Relaxed point defects in SrTiO3 (Pm-3m)

Each is one defect in a periodic cell, named by the atoms that it adds and removes. Nearby atoms may have rearranged, and its site needn't be the most stable one. Unless it was free, the lattice is the bulk crystal's, which may come from another functional.

One interstitial Zn atom (O36Sr12Ti12Zn, charge +2), loosely relaxed in r2SCAN:
61
Lattice="3.907 7.814 3.907 3.907 3.907 -7.814 -3.907 7.814 -3.907" pbc="T T T"
O -0.043 9.884 -9.779
Ti 1.962 9.708 -9.707
Ti 1.961 13.732 -9.71
Sr -0.01 7.801 -7.785
Sr 3.896 7.773 -7.802
O 1.926 9.782 -7.823
Sr -0.006 11.737 -7.844
O 1.892 13.664 -7.822
Sr 3.9 15.669 -7.797
O 3.886 5.716 -5.937
Ti 1.956 5.861 -5.861
O 2.072 7.812 -5.858
O 5.726 7.797 -5.855
O -0.004 9.643 -5.851
Ti -1.958 9.823 -5.913
Ti 1.965 9.806 -5.88
O 3.881 9.855 -5.915
O 3.865 13.606 -5.901
Ti 1.948 13.68 -5.858
O 2.004 15.628 -5.871
O -0.025 6.004 -5.789
O 1.855 11.724 -5.849
O 5.727 15.643 -5.843
Sr 0.001 3.945 -3.914
O 2.015 5.862 -3.897
Zn -1.971 7.815 -3.887
Sr 0.525 7.829 -3.911
Sr 3.973 7.836 -3.875
O -1.932 9.772 -3.907
O 2.002 9.777 -3.896
O 5.77 9.762 -3.914
Sr -0.005 11.688 -3.918
Sr 3.824 11.704 -3.932
Sr 7.253 11.707 -3.913
O 1.972 13.696 -3.894
O 5.754 13.67 -3.912
O 2.038 3.89 -1.96
O -0.004 5.761 -1.971
O -1.846 7.81 -1.952
O 2.039 11.74 -1.957
O 5.702 11.722 -1.951
O -0.048 13.576 -1.955
Ti 1.946 13.63 -2.001
O -0.044 2.052 -1.926
Ti 1.983 5.843 -1.919
O 3.904 5.927 -1.908
O 1.906 7.812 -1.898
O 3.887 9.684 -1.899
Ti 5.843 9.737 -1.929
Ti 1.98 9.789 -1.907
O -0.002 9.866 -1.942
O 1.782 15.63 -1.922
O 1.934 5.81 -0.003
Sr 0.008 7.825 -0.021
Sr 3.889 7.81 0.023
O 5.843 9.747 0.016
O 1.935 9.821 0.008
O 1.901 13.67 0.008
Ti 1.918 5.843 1.91
O 1.959 7.816 1.899
Ti 1.92 9.791 1.921
